Relaxed structures: amorphous SiO2/HfO2 with an oxide layer of 75% P and 25% Mg

Each slab has the added oxide between SiO2 below and HfO2 above. Learned potentials melted, quenched and relaxed it. DFT then relaxed only its middle, for up to 12 steps.

A slab (Hf24Mg2O113P6Si24), relaxed in r2SCAN:
169
Lattice="10.5 0 0 0 10.5 0 0 0 31" pbc="T T F"
O 4.485 0.013 5.375
O 4.401 7.62 5.437
O 4.502 2.638 5.921
O 2.312 8.982 6.015
Si 3.951 9.093 5.973
O 3.802 5.15 6.117
Si 5.057 1.201 6.372
O 6.688 1.162 6.537
O 2.048 3.235 6.749
Si 4.222 6.594 6.718
Si 3.596 3.694 6.765
O 0.42 6.954 7.152
Si 1.615 8.083 7.224
O 8.996 0.065 7.424
O 10.227 4.294 7.374
O 4.698 9.013 7.437
O 5.656 6.439 7.46
O 8.428 6.353 7.65
O 2.917 7.122 7.633
Si 0.862 3.185 7.849
Si 7.608 0.792 7.853
O 4.47 0.941 7.889
Si 9.959 5.845 7.891
O 0.477 1.61 8.032
O 0.916 9.347 8.025
Si 10.395 0.1 8.286
O 4.059 3.789 8.313
Si 6.963 6.134 8.352
O 6.933 4.547 8.643
Si 5.059 10.08 8.585
O 8.03 2.126 8.724
O 6.671 10.283 8.752
O 1.39 3.783 9.276
O 10.306 5.849 9.48
Si 7.554 3.395 9.572
O 6.997 6.973 9.774
Si 4.534 3.581 9.878
O 4.359 9.633 9.925
O 9.983 10.419 9.853
O 9.023 3.769 10.242
Si 0.075 4.397 10.167
O 6.1 3.103 10.325
O 4.285 5.123 10.433
O 3.694 2.349 10.607
O 0.898 8.413 10.967
Si 10.106 9.393 11.093
Si 7.416 7.706 11.193
O 8.912 8.31 11.177
O 6.582 9.084 11.371
Si 4.995 9.283 11.385
Si 3.981 6.221 11.604
O 4.527 7.742 11.618
O 0.642 4.474 11.66
O 2.418 6.507 11.79
Si 3.738 1.539 12.046
O 4.596 0.15 12.171
Si 1.437 7.671 12.305
O 7.191 6.62 12.413
O 10.382 10.295 12.442
O 2.257 1.07 12.559
O 8.962 4.859 12.943
O 4.526 5.465 12.905
O 4.391 2.697 12.996
Si 0.026 5.164 12.978
O 0.329 6.752 13.1
O 1.947 8.926 13.239
Si 1.285 10.456 13.287
Si 4.973 4.081 13.532
Si 7.609 5.507 13.538
O 6.608 4.133 13.627
O 0.651 4.313 14.229
O 6.527 9.186 14.403
O 1.004 0.463 14.813
O 5.918 1.163 14.885
O 4.352 4.275 15.022
O 7.847 5.879 15.067
O 9.319 2.765 15.224
P 6.653 10.372 15.248
Mg 7.314 2.474 15.291
P 0.024 3.678 15.514
O 8.074 0.417 15.574
O 4.181 7.374 15.747
O 1.707 7.976 15.983
Mg 9.81 0.852 16.086
O 1.138 2.806 16.086
O 3.288 9.857 16.137
O 3.824 2.263 16.332
O 9.712 7.7 16.349
P 4.547 3.599 16.381
O 10.102 4.81 16.43
P 3.246 8.35 16.39
Hf 2.249 1.101 16.481
O 6.037 3.46 16.669
O 6.106 9.918 16.776
P 0.471 8.301 16.926
Hf 8.48 6.063 16.983
O 0.382 9.836 17.151
O 6.75 6.874 17.312
O 3.895 4.615 17.351
Hf 4.957 6.527 17.853
O 3.466 8.053 17.881
O 10.054 1.573 17.998
O 6.971 1.336 18.172
O 0.844 7.694 18.248
P 6.402 10.426 18.219
O 8.249 4.069 18.336
O 2.124 1.445 18.433
O 1.035 4.376 18.61
O 9.116 6.707 18.923
O 7.423 9.466 18.86
O 5.083 10.377 18.987
O 4.432 2.562 19.06
Hf 6.415 3.156 19.061
Hf 9.922 3.286 19.091
O 5.812 5.131 19.182
O 2.235 9.679 19.294
Hf 0.469 0.257 19.399
Hf 2.993 4.01 19.358
O 2.744 6.064 19.429
Hf 0.667 6.211 19.604
O 5.053 7.492 19.619
Hf 3.51 0.792 19.957
Hf 8.35 8.139 20.075
Hf 3.162 8.13 20.199
O 10.032 1.836 20.505
O 9.836 9.414 20.519
O 10.236 4.788 20.73
O 6.771 2.581 20.84
O 2.035 3.028 20.819
O 4.18 4.502 20.965
Hf 5.471 6.081 21.055
O 1.367 7.498 21.06
O 1.617 0.467 21.213
O 7.009 7.596 21.394
O 3.808 9.652 21.391
O 4.221 1.65 21.616
O 9.463 7.1 21.75
O 3.98 7.052 22.03
Hf 0.546 1.826 22.269
Hf 3.289 3.508 22.471
Hf 6.023 1.673 22.572
Hf 0.093 8.73 22.571
Hf 0.169 5.368 22.652
O 6.565 5.516 22.672
O 6.753 10.239 22.766
O 2.208 5.11 22.911
Hf 3.112 0.019 23.146
O 10.301 3.443 23.192
Hf 7.974 7.062 23.227
O 10.26 0.275 23.288
O 2.359 1.947 23.318
O 4.993 3.571 23.42
O 1.826 9.074 23.449
O 7.781 2.15 23.484
O 0.74 6.985 23.697
Hf 2.831 7.142 23.701
O 8.916 8.741 23.845
O 9.037 5.484 23.933
O 4.828 0.761 23.97
Hf 8.55 0.399 24.404
Hf 5.635 5.284 24.443
O 3.948 8.875 24.401
Hf 5.867 9.326 24.383
Hf 8.674 3.526 24.618
O 6.433 7.354 24.553
O 3.881 6.015 24.945
O 7.02 4.285 25.417
O 9.272 1.871 25.523
O 7.107 10.207 25.574

A slab (Hf24Mg2O113P6Si24), relaxed in r2SCAN:
169
Lattice="10.5 0 0 0 10.5 0 0 0 30" pbc="T T F"
O 0.985 2.749 5.291
O 1.237 5.369 5.418
O 4.037 5.784 5.489
O 2.299 7.861 5.643
O 2.121 0.061 5.665
O 10.129 0.573 5.666
O 9.185 4.072 5.874
Si 1.067 1.28 6
Si 0.334 4.105 5.988
O 6.572 4.59 5.977
Si 2.515 6.272 5.966
O 6.233 7.219 6.037
O 8.583 8.67 5.971
O 7.373 2.01 6.053
Si 5.492 5.781 6.303
Si 7.741 3.559 6.505
Si 1.964 9.177 6.54
O 6.373 9.893 6.51
Si 9.562 9.841 6.579
Si 7.108 8.425 6.669
Si 7.122 0.737 7.068
O 0.416 9.106 7.09
O 8.574 0.166 7.595
O 1.441 1.63 7.569
O 0.587 4.054 7.589
O 2.531 6.176 7.584
O 5.068 5.57 7.863
O 2.905 9.26 7.866
O 3.155 3.699 8.134
O 7.752 3.458 8.16
O 7.347 8.009 8.229
O 6.284 1.317 8.325
Si 1.657 3.068 8.306
Si 3.575 5.255 8.418
Si 6.918 2.541 9.213
Si 2.664 9.187 9.456
Si 8.194 8.012 9.583
O 9.431 6.911 9.722
O 1.365 8.261 9.784
O 1.293 2.98 9.869
O 9.265 9.253 9.894
O 5.718 3.322 9.989
O 3.496 5.606 9.969
O 2.431 0.175 10.052
O 3.926 8.53 10.259
O 7.901 1.939 10.353
Si 10.384 8.118 10.351
O 7.166 7.91 10.818
O 4.062 1.783 11.322
Si 2.859 0.715 11.529
Si 5.131 2.982 11.481
Si 1.228 3.134 11.478
Si 3.355 5.391 11.549
O 6.932 10.396 11.695
Si 7.494 1.391 11.834
O 2.069 4.478 11.87
Si 3.955 8.417 11.898
O 10.262 3.393 12.049
O 10.447 8.043 11.971
O 1.704 1.694 12.123
O 4.586 4.421 12.103
Si 6.916 8.848 12.118
O 3.398 6.878 12.242
O 6.298 2.347 12.371
O 3.184 9.818 12.361
O 5.417 8.47 12.587
O 8.713 1.484 12.883
O 8.832 6.224 12.94
Si 9.437 7.715 13.188
O 8.107 8.656 13.222
Si 9.373 2.91 13.307
O 8.094 3.949 13.334
P 7.968 5.37 13.941
O 6.534 5.789 13.904
Mg 4.899 4.971 14.493
O 0.847 5.45 14.495
O 10.3 7.777 14.564
O 10.071 2.969 14.731
O 4.604 3.089 14.653
O 2.244 7.58 15.007
P 0.942 6.821 15.152
O 8.616 5.428 15.299
O 3.171 1.284 15.701
P 4.471 2.14 15.808
O 5.686 1.263 16.044
O 4.184 5.822 16.049
O 5.081 9.032 15.967
Hf 10.279 4.372 16.135
O 0.555 0.051 16.23
Hf 3.761 7.729 16.48
O 0.591 6.468 16.621
O 8.566 10.496 16.61
Hf 6.568 9.966 16.871
O 1.162 3.22 17.009
Hf 1.769 1.412 17.131
O 4.224 2.957 17.144
P 9.927 10.172 17.214
O 8.762 3.764 17.373
O 7.214 8.314 17.606
O 2.405 8.512 17.661
Mg 3.991 4.947 17.776
O 10.028 8.752 17.76
O 10.267 0.675 18.408
O 4.694 7.065 18.367
P 7.794 4.006 18.547
O 7.216 5.432 18.477
O 6.645 2.987 18.558
O 6.061 0.26 18.679
O 2.993 1.039 18.72
O 2.394 5.858 18.663
Hf 1.113 7.479 18.735
O 9.865 6.323 18.845
Hf 4.863 2.12 19.028
Hf 8.069 7.282 19.065
O 4.064 3.827 19.582
O 8.608 3.799 19.832
P 4.777 7.578 19.796
O 1.079 9.187 20.048
O 6.214 8.075 20.08
O 3.921 8.82 20.07
O 8.477 9.15 20.061
Hf 9.969 0.018 20.414
Hf 2.706 10.416 20.427
O 1.023 3.89 20.455
Hf 2.609 4.96 20.46
Hf 9.947 5.14 20.527
Hf 6.724 10.157 20.486
O 4.698 1.037 20.806
O 4.399 6.484 20.799
O 8.159 1.006 20.875
O 1.144 1.09 20.946
O 1.148 6.506 20.855
O 8.358 6.475 20.942
O 2.899 5.207 22.56
O 6.408 5.212 22.556
O 9.905 5.211 22.563
O 2.901 10.455 22.559
O 6.41 10.459 22.556
O 9.911 10.458 22.552
O 6.406 2.483 22.749
O 6.413 7.735 22.747
O 2.904 2.479 22.759
O 9.905 2.486 22.75
O 2.914 7.732 22.755
O 9.916 7.733 22.755
Hf 1.152 1.365 23.042
Hf 4.656 1.368 23.044
Hf 8.158 1.367 23.038
Hf 1.163 6.616 23.049
Hf 4.662 6.619 23.042
Hf 8.162 6.618 23.043
Hf 2.904 3.951 24.144
Hf 6.407 3.953 24.138
Hf 9.905 3.951 24.144
Hf 2.914 9.201 24.144
Hf 6.415 9.201 24.139
Hf 9.915 9.204 24.14
O 1.156 5.24 24.521
O 4.655 5.242 24.51
O 8.153 5.244 24.516
O 1.157 10.49 24.513
O 4.659 10.492 24.512
O 8.167 10.492 24.507
O 1.151 2.799 24.57
O 4.659 2.803 24.569
O 8.154 2.802 24.566
O 1.167 8.048 24.576
O 4.669 8.051 24.57
O 8.162 8.051 24.568

A slab (Hf24Mg2O113P6Si24), relaxed in r2SCAN:
169
Lattice="10.5 0 0 0 10.5 0 0 0 30" pbc="T T F"
O 5.09 1.649 5.424
O 2.459 2.173 5.44
O 3.092 10.142 5.407
O 7.808 2.2 5.689
O 2.63 7.328 5.714
Si 3.602 1.123 5.91
O 10.441 2.784 6.004
O 6.095 4.151 5.951
Si 6.279 2.517 6.141
O 2.141 4.635 6.098
O 9.418 0.23 6.168
O 0.182 6.115 6.16
Si 1.507 3.139 6.337
Si 3.26 8.761 6.257
Si 9.194 1.832 6.466
Si 1.749 6.162 6.49
O 4.846 8.746 6.481
O 8.343 5.433 6.597
O 9.32 8.074 6.724
Si 6.777 5.261 6.941
O 6.265 6.781 6.897
O 7.219 9.412 7.019
Si 9.443 6.507 7.096
Si 8.832 9.543 7.12
Si 6.088 8.315 7.387
O 3.617 1.126 7.541
O 6.202 2.205 7.74
O 2.619 8.9 7.735
O 1.699 2.822 7.932
O 8.988 1.961 8.091
O 1.749 6.509 8.097
O 6.53 4.688 8.441
Si 3.077 2.262 8.568
O 9.324 9.931 8.619
O 4.138 3.494 8.668
O 9.465 6.393 8.727
Si 5.746 3.326 8.818
Si 2.61 7.685 8.809
O 5.972 8.357 9.02
O 3.969 6.852 9.123
Si 9.001 0.879 9.33
O 2.782 1.481 9.931
Si 5.263 7.265 10.041
O 7.559 0.706 10.062
O 6.27 2.945 10.283
Si 9.05 6.644 10.284
O 2.018 7.985 10.301
O 10.023 1.402 10.508
O 5.739 5.809 10.658
O 8.119 7.935 10.696
O 8.27 5.324 10.799
Si 6.544 1.515 11.004
O 10.437 6.645 11.101
O 5.051 0.937 11.162
Si 3.592 1.579 11.31
O 1.03 3.417 11.325
O 5.404 8.201 11.345
O 2.332 5.534 11.409
Si 1.443 6.977 11.451
O 3.516 3.242 11.609
Si 6.954 5.508 11.725
Si 10.39 2.309 11.803
Si 6.975 8.238 11.935
P 2.258 4.103 12.022
O 9.129 3.18 12.322
O 2.857 0.712 12.412
O 7.132 1.777 12.489
O 6.862 4.197 12.686
O 7.086 6.78 12.709
O 7.097 9.536 12.784
O 1.476 7.611 12.915
O 0.501 1.496 13.06
P 7.792 3.025 13.169
O 2.153 4.097 13.489
Si 1.84 0.8 13.649
O 1.537 9.866 14.231
Si 1.274 8.289 14.375
Mg 6.213 9.587 14.525
O 7.968 2.916 14.6
O 2.653 1.641 14.812
O 4.763 8.253 14.781
O 4.057 5.796 14.913
O 5.104 0.861 14.956
O 10.262 8.184 14.955
Mg 3.118 4.13 15.213
P 3.921 7.204 15.442
O 2.366 7.623 15.351
O 7.828 8.825 15.38
P 3.896 1.214 15.77
O 1.45 4.575 16.009
P 9.103 8.418 16.027
O 3.454 0.016 16.608
O 3.957 2.548 16.593
O 9.042 7.057 16.743
O 4.131 7.187 16.978
O 9.554 9.524 17.023
P 0.891 4.637 17.376
O 9.874 4.353 17.46
O 1.312 5.91 18.192
O 1.525 3.59 18.362
O 2.205 1.267 18.635
O 9.963 1.407 18.601
O 4.007 4.816 18.649
O 7.355 4.785 18.597
O 7.398 8.335 18.573
O 2.077 8.434 18.557
Hf 3.283 10.081 18.589
O 7.571 1.426 18.655
Hf 8.593 6.542 18.654
Hf 3.567 2.847 18.847
Hf 3.478 6.793 18.818
Hf 8.848 10.108 18.855
Hf 8.89 3.161 18.987
O 4.718 0.991 19.053
O 4.576 8.697 19.247
O 9.762 8.041 19.352
O 9.726 5.339 19.823
Hf 0.867 1.38 20.112
Hf 6.071 4.851 20.129
Hf 6.314 1.458 20.16
O 5.072 3.11 20.244
Hf 1.04 4.759 20.173
O 4.982 6.537 20.231
Hf 6.266 8.223 20.174
Hf 0.955 8.47 20.206
O 10.237 10.183 20.364
O 10.29 3.064 20.458
O 2.379 3.07 20.618
O 7.567 3.127 20.64
O 2.104 6.604 20.577
O 7.479 6.573 20.596
O 2.305 10.095 20.6
O 7.311 10.085 20.568
O 1.116 1.345 22.281
O 6.366 1.34 22.293
O 1.111 4.84 22.281
O 6.361 4.835 22.295
O 1.113 8.342 22.283
O 6.363 8.331 22.294
O 3.645 1.339 22.477
O 8.894 1.338 22.486
O 3.641 4.844 22.479
O 8.888 4.835 22.494
O 3.643 8.342 22.479
O 8.891 8.337 22.489
Hf 2.528 3.091 22.76
Hf 7.777 3.085 22.781
Hf 2.527 6.592 22.763
Hf 7.777 6.586 22.781
Hf 2.528 10.092 22.763
Hf 7.78 10.087 22.777
Hf 5.111 1.338 23.873
Hf 10.369 1.339 23.872
Hf 5.11 4.839 23.875
Hf 10.369 4.836 23.873
Hf 5.11 8.338 23.875
Hf 10.367 8.338 23.873
O 1.164 3.091 24.238
O 1.163 6.589 24.239
O 1.162 10.094 24.238
O 6.406 10.088 24.244
O 3.964 3.091 24.29
O 6.407 3.085 24.253
O 9.222 3.085 24.306
O 3.964 6.592 24.294
O 6.408 6.584 24.254
O 9.223 6.589 24.303
O 3.964 10.09 24.297
O 9.221 10.089 24.303

A slab (Hf24Mg2O113P6Si24), relaxed in r2SCAN:
169
Lattice="10.5 0 0 0 10.5 0 0 0 30" pbc="T T F"
O 4.387 8.602 5.332
O 2.157 7.042 5.472
O 7.006 9.18 5.497
O 1.742 9.541 5.55
O 4.971 0.527 5.742
O 9.665 8.575 5.759
Si 2.89 8.423 5.907
Si 5.517 9.542 6.049
O 5.868 2.868 6.186
O 2.182 4.626 6.212
O 10.315 5.756 6.152
O 10.125 0.453 6.28
O 7.888 6.806 6.256
Si 8.16 8.385 6.331
O 8.047 4.34 6.356
Si 1.388 6 6.449
Si 0.329 9.527 6.37
O 3.144 2.26 6.495
Si 4.702 1.822 6.653
O 0.4 2.81 6.67
Si 8.85 5.644 6.82
Si 1.938 3.24 6.974
Si 7.188 3.207 7.078
O 8.286 2.009 7.234
Si 9.874 1.693 7.251
O 3.113 8.473 7.524
O 5.635 9.435 7.662
O 8.072 8.752 7.925
O 0.643 9.047 7.907
O 1.496 6.551 7.981
O 4.987 1.571 8.246
O 8.966 5.626 8.444
Si 1.843 8.073 8.449
O 6.578 3.609 8.548
O 1.97 3.516 8.559
O 10.328 1.296 8.736
Si 6.776 9.222 8.789
Si 5.482 2.665 9.383
O 7.77 10.46 9.425
Si 9.26 0.575 9.83
O 2.359 8.326 9.92
O 4.07 3.173 9.978
Si 9.279 6.016 9.984
O 6.018 8.547 10.002
Si 2.459 3.207 10.1
O 0.347 6.304 10.332
O 8.494 7.354 10.515
O 0 10.248 10.504
O 6.232 2.199 10.714
O 1.727 1.885 10.89
O 2.216 4.553 10.95
O 8.691 1.508 11.034
O 8.873 4.834 11.039
Si 1.027 0.501 11.514
Si 1.339 5.766 11.523
Si 2.722 8.457 11.482
Si 5.813 8.945 11.571
Si 7.184 1.342 11.68
O 6.363 10.435 11.832
O 4.276 8.62 11.877
O 2.136 9.903 11.939
O 2.171 7.05 12.092
Si 8.302 7.733 12.098
O 6.748 7.962 12.435
O 9.15 9.097 12.389
Si 9.324 5.096 12.601
O 0.439 5.098 12.697
O 0.073 0.593 12.916
O 8.856 6.577 13.042
O 7.433 1.798 13.21
O 8.645 4.073 13.574
O 5.385 4.245 13.586
P 9.897 9.794 13.586
O 0.504 8.931 14.1
Si 8.093 2.777 14.296
O 8.766 10.141 14.557
P 5.809 4.304 14.981
O 9.454 2.268 15.086
O 6.891 3.146 15.338
Mg 1.803 9.727 15.361
O 3.467 0.398 15.456
O 6.517 5.586 15.526
O 5.85 10.079 15.737
O 0.375 0.354 15.941
O 4.69 4.18 16.09
P 10.05 1.521 16.33
P 4.648 0.308 16.376
Hf 7.749 9.865 16.407
O 2.427 8.341 16.531
O 0.996 5.001 16.685
O 8.359 8.126 16.706
Mg 2.888 4.33 16.941
O 4.734 7.504 16.947
O 8.739 1.145 17.122
O 5.146 1.536 17.102
O 8.95 4.341 17.144
O 0.378 2.416 17.231
Hf 5.707 5.781 17.368
P 10.253 5.04 17.527
P 3.583 8.35 17.472
O 4.171 9.855 17.607
O 10.017 6.393 18.224
O 3.067 2.871 18.305
O 3.966 5.285 18.348
O 7.186 9.617 18.417
O 6.563 4.131 18.603
O 6.916 6.69 18.648
O 10.176 9.17 18.637
Hf 8.587 7.981 18.734
Hf 8.5 2.883 18.833
O 0.055 4.196 18.88
O 3.254 8.138 18.943
Hf 5.038 2.6 18.972
Hf 1.338 2.477 19.176
O 7.014 1.719 19.432
O 1.847 0.65 19.658
O 9.895 1.63 19.667
O 4.697 0.88 19.931
Hf 3.326 9.81 20.23
Hf 10.473 10.201 20.209
Hf 6.63 10.344 20.208
Hf 3.51 5.447 20.333
Hf 6.915 5.467 20.314
Hf 10.454 5.541 20.44
O 1.685 6.323 20.413
O 8.691 6.597 20.469
O 8.497 3.933 20.576
O 4.867 3.721 20.666
O 5.168 6.346 20.7
O 8.497 9.34 20.658
O 1.595 3.68 20.755
O 5.163 9.064 20.765
O 1.541 9.029 20.851
O 3.32 4.959 22.393
O 6.822 4.956 22.392
O 10.319 4.959 22.391
O 3.327 10.205 22.388
O 6.821 10.208 22.39
O 10.328 10.21 22.387
O 3.323 2.431 22.578
O 6.818 2.431 22.583
O 10.32 2.433 22.585
O 3.321 7.68 22.589
O 6.825 7.678 22.58
O 10.317 7.682 22.586
Hf 1.571 3.549 22.871
Hf 8.569 3.548 22.873
Hf 5.07 3.55 22.873
Hf 1.57 8.796 22.871
Hf 5.074 8.796 22.872
Hf 8.57 8.798 22.871
Hf 3.323 0.961 23.97
Hf 6.819 0.963 23.974
Hf 10.322 0.961 23.971
Hf 3.318 6.21 23.978
Hf 6.821 6.212 23.975
Hf 10.316 6.211 23.977
O 1.568 4.915 24.347
O 5.067 4.918 24.348
O 8.568 4.918 24.347
O 1.575 10.165 24.342
O 5.074 10.168 24.345
O 8.575 10.171 24.339
O 1.575 2.107 24.395
O 5.068 2.111 24.401
O 8.569 2.111 24.4
O 1.564 7.357 24.401
O 5.073 7.359 24.399
O 8.566 7.363 24.406

A slab (Hf24Mg2O113P6Si24), relaxed in r2SCAN:
169
Lattice="10.5 0 0 0 10.5 0 0 0 30" pbc="T T F"
O 2.104 0.169 5.438
O 1.002 2.716 5.375
O 2.278 7.878 5.397
O 9.487 4.816 5.492
O 1.642 5.239 5.504
O 3.65 2.209 5.64
O 10.461 9.365 5.7
Si 0.465 4.179 5.918
Si 2.14 1.703 5.99
Si 1.547 9.244 5.979
O 7.857 9.764 6.046
O 6.905 5.936 6.14
O 4.192 6.049 6.082
Si 2.596 6.413 6.102
O 9.032 7.354 6.083
O 5.622 3.816 6.239
O 6.033 1.217 6.412
Si 8.516 5.862 6.354
Si 9.152 8.893 6.511
Si 4.952 2.414 6.588
Si 5.515 5.344 6.755
Si 6.982 0.121 7.114
O 0.287 3.91 7.508
O 2.01 1.713 7.626
O 1.738 9.137 7.582
O 2.138 6.531 7.657
O 8.753 5.523 7.918
O 6.092 9.52 7.944
O 8.085 0.843 8.098
O 4.447 2.524 8.139
O 9.304 9.105 8.147
O 5.449 5.414 8.391
O 3.814 0.083 8.506
Si 2.284 7.912 8.479
Si 9.769 4.477 8.608
Si 3.244 1.565 8.668
O 3.886 8.082 8.728
Si 4.805 9.402 8.915
Si 8.947 10.335 9.126
O 8.95 3.287 9.401
O 10.445 10.428 9.838
O 10.158 5.478 9.871
Si 6.134 5.604 9.858
O 1.582 8.121 9.909
O 7.531 6.471 10.005
O 2.865 1.844 10.198
O 6.608 4.131 10.381
O 9.601 8.026 10.427
O 5.293 9.549 10.415
O 8.001 10.069 10.406
Si 9.072 6.549 10.503
Si 0.381 8.992 10.554
Si 7.94 3.286 10.694
O 4.965 6.332 10.689
O 7.511 1.868 11.253
Si 7.833 0.377 11.805
Si 2.83 1.637 11.842
O 8.794 3.875 11.987
Si 5.053 9.768 11.99
O 9.098 6.31 12.145
O 0.678 9.238 12.116
O 3.848 0.348 12.197
O 1.26 1.24 12.173
Si 4.654 6.654 12.259
O 3.115 2.973 12.619
O 4.782 8.268 12.585
O 6.506 10.316 12.557
O 9.211 0.388 12.7
O 6.084 5.845 12.787
Si 0.337 0.137 12.876
P 9.27 4.996 12.932
O 3.37 6.005 12.864
Mg 2.226 4.528 13.227
O 0.137 4.761 13.443
O 8.155 5.116 14.066
P 6.7 5.81 14.188
O 0.831 10.462 14.429
O 6.753 7.165 14.759
O 5.898 4.787 15.028
O 1.021 2.143 15.734
P 1.162 0.686 15.796
O 3.541 7.755 15.955
Mg 5.556 8.141 16.04
O 2.796 0.334 16.072
O 3.472 5.302 16.245
O 7.397 8.981 16.435
Si 5.083 4.99 16.468
O 1.364 6.595 16.732
P 2.887 6.7 16.807
O 0.436 10.37 16.839
O 5.676 6.339 17.151
O 4.869 9.71 17.153
O 5.21 3.627 17.25
O 9.001 7.13 17.312
P 3.545 10.468 17.395
P 8.177 8.392 17.546
O 4.072 1.151 18.242
O 3.271 6.791 18.326
O 2.622 9.651 18.304
Hf 0.134 6.343 18.431
O 9.014 9.348 18.413
O 9.443 4.622 18.646
O 7.101 8.139 18.748
O 9.55 1.454 18.829
O 6.783 1.299 18.924
O 1.524 1.505 18.913
O 1.442 4.762 18.871
Hf 0.39 10.26 18.922
Hf 5.734 3.021 19.078
O 6.728 4.803 19.063
O 0.802 8.186 19.109
Hf 0.21 3.092 19.247
Hf 5.611 6.609 19.236
Hf 5.636 10.094 19.284
O 4.667 8.354 19.791
O 4.002 3.119 20.033
Hf 2.634 8.281 20.15
O 9.445 6.64 20.191
Hf 8.296 1.329 20.397
Hf 2.91 1.412 20.377
Hf 2.758 4.818 20.431
Hf 8.251 4.884 20.363
O 4.47 5.674 20.43
Hf 8.492 8.416 20.496
O 4.497 0.289 20.622
O 9.599 10.122 20.676
O 6.898 3.028 20.85
O 9.404 3.135 20.752
O 7.036 9.982 20.788
O 1.783 10.073 20.759
O 1.597 3.088 20.913
O 1.822 6.59 20.899
O 6.991 6.686 20.865
O 2.847 1.349 22.531
O 8.094 1.345 22.519
O 2.85 4.847 22.537
O 8.097 4.852 22.521
O 2.847 8.342 22.53
O 8.095 8.344 22.525
O 0.322 1.348 22.72
O 5.567 1.338 22.719
O 0.324 4.844 22.725
O 5.572 4.841 22.728
O 0.322 8.345 22.719
O 5.571 8.338 22.725
Hf 1.44 3.096 23.019
Hf 6.683 3.09 23.003
Hf 1.441 6.595 23.016
Hf 6.689 6.591 23.013
Hf 1.438 10.095 23.01
Hf 6.685 10.09 23.008
Hf 4.103 1.337 24.115
Hf 9.35 1.344 24.104
Hf 4.106 4.838 24.121
Hf 9.35 4.844 24.107
Hf 4.103 8.336 24.116
Hf 9.353 8.345 24.107
O 2.811 3.089 24.494
O 5.255 3.084 24.538
O 8.058 3.097 24.47
O 10.498 3.093 24.54
O 0 6.596 24.534
O 2.811 6.596 24.492
O 5.254 6.586 24.543
O 8.06 6.596 24.486
O 0 10.095 24.533
O 2.811 10.094 24.482
O 5.254 10.087 24.541
O 8.059 10.1 24.477
